Relaxed surfaces of LiScO2 (Pnma)

Miller indices refer to the conventional cell with roughly a = 10.4 Å, b = 3.2 Å, c = 5.1 Å. A slab's termination, or an adsorbate's site, needn't be the most stable one. Unless it was free, the lattice is the bulk crystal's, which may come from another functional.

A (011) slab (16 Li, 32 O and 16 Sc atoms), relaxed in r2SCAN+rVV10:
64
Lattice="5.9541 0 0 0 10.1841 0 0 0 26.1052" pbc="T T F"
O 1.673 7.317 7.619
O 4.65 7.959 7.619
Li 2.659 5.811 8.168
Li 5.636 9.465 8.168
Sc 5.923 6.63 8.32
Sc 2.946 8.646 8.32
O 4.135 0.152 9.114
O 1.158 4.94 9.114
O 4.298 5.294 9.16
O 1.321 9.982 9.16
Sc 2.666 1.236 9.941
Sc 5.643 3.856 9.941
Li 5.695 0.839 9.983
Li 2.718 4.253 9.983
O 5.927 7.403 10.215
O 2.95 7.873 10.215
O 0.897 2.278 10.554
O 3.874 2.814 10.554
Li 1.187 6.01 10.825
Li 4.164 9.266 10.825
Sc 4.223 6.473 10.911
Sc 1.246 8.803 10.911
O 2.57 0.217 11.699
O 5.547 4.875 11.699
O 2.679 5.288 11.803
O 5.656 9.988 11.803
Sc 0.948 1.432 12.501
Sc 3.925 3.66 12.501
Li 4.135 0.796 12.656
Li 1.158 4.296 12.656
O 4.371 7.367 12.816
O 1.394 7.909 12.816
O 5.21 2.275 13.289
O 2.233 2.817 13.289
Li 5.446 5.888 13.449
Li 2.469 9.388 13.449
Sc 2.679 6.524 13.605
Sc 5.656 8.752 13.605
O 0.947 0.196 14.302
O 3.924 4.896 14.302
O 1.056 5.309 14.406
O 4.033 9.967 14.406
Sc 5.358 1.381 15.195
Sc 2.381 3.711 15.195
Li 2.439 0.918 15.281
Li 5.416 4.174 15.281
O 2.73 7.37 15.551
O 5.707 7.906 15.551
O 3.654 2.311 15.89
O 0.677 2.781 15.89
Li 3.886 5.931 16.122
Li 0.909 9.345 16.122
Sc 0.961 6.328 16.164
Sc 3.938 8.948 16.164
O 5.283 0.202 16.945
O 2.306 4.89 16.945
O 5.446 5.244 16.991
O 2.469 10.032 16.991
Sc 3.658 1.538 17.785
Sc 0.681 3.554 17.785
Li 0.968 0.719 17.937
Li 3.945 4.373 17.937
O 1.954 2.225 18.486
O 4.931 2.867 18.486

A (102) slab (20 Li, 40 O and 20 Sc atoms), relaxed in r2SCAN+rVV10 with the first 43 atoms held:
80
Lattice="3.0946 0 0 0 20.9937 0 0 0 30.0377" pbc="T T F"
Li 2.321 16.301 11.919
O 2.321 1.37 12.122
Sc 2.321 8.213 12.144
Sc 0.774 5.365 12.16
O 0.774 12.208 12.182
Li 0.774 18.27 12.385
Li 0.774 2.608 12.717
Sc 2.321 13.606 12.723
O 0.774 7.234 13.279
O 2.321 9.914 13.307
O 2.321 4.679 13.365
O 0.774 20.012 13.407
O 0.774 14.778 13.464
O 2.321 17.457 13.492
Sc 0.774 11.085 14.049
Li 2.321 1.089 14.054
Li 2.321 6.421 14.387
O 0.774 2.328 14.649
O 2.321 12.483 14.59
Sc 0.774 16.478 14.628
Sc 2.321 19.327 14.612
Li 0.774 8.39 14.853
Sc 2.321 3.726 15.191
Li 0.774 13.721 15.185
O 0.774 18.347 15.747
O 2.321 0.033 15.775
O 2.321 15.793 15.832
O 0.774 4.897 15.932
O 0.774 10.131 15.875
O 2.321 7.577 15.96
Sc 0.774 1.204 16.516
Li 2.321 12.203 16.522
Li 2.321 17.534 16.854
O 2.321 2.602 17.058
Sc 0.774 6.597 17.095
Sc 2.321 9.446 17.079
O 0.774 13.441 17.117
Li 0.774 19.503 17.32
Li 0.774 3.841 17.653
Sc 2.321 14.839 17.658
O 0.774 8.466 18.215
O 2.321 11.146 18.243
O 0.774 0.251 18.342
Li 0.774 17.071 7.64
O 2.321 16.219 8.534
O 0.774 18.762 8.493
Li 2.321 20.878 9.083
Sc 2.321 18.173 9.612
O 0.774 1.1 9.694
Sc 0.774 15.387 9.811
Li 0.774 7.206 10.146
Sc 2.321 2.424 10.395
O 0.774 17.108 10.832
O 2.321 19.816 10.846
O 2.321 14.638 10.85
O 0.774 3.563 10.979
O 2.321 6.303 11.025
O 0.774 8.853 10.99
Li 2.321 10.897 11.563
Sc 0.774 20.926 11.586
O 2.321 5.907 18.296
O 0.774 15.959 18.339
O 2.321 18.703 18.381
Sc 0.774 12.357 18.839
Li 2.321 2.262 18.931
Li 2.321 7.728 19.268
O 2.321 13.635 19.514
Sc 0.774 17.649 19.535
O 0.774 3.479 19.557
Sc 2.321 20.501 19.58
Sc 2.321 5.034 20.132
Li 0.774 15.062 20.192
O 2.321 16.92 20.642
O 2.321 1.251 20.73
O 0.774 19.471 20.678
O 0.774 6.01 20.91
Sc 0.774 2.457 21.258
Li 2.321 18.589 21.548
O 2.321 3.734 22.023
Li 0.774 4.914 22.418
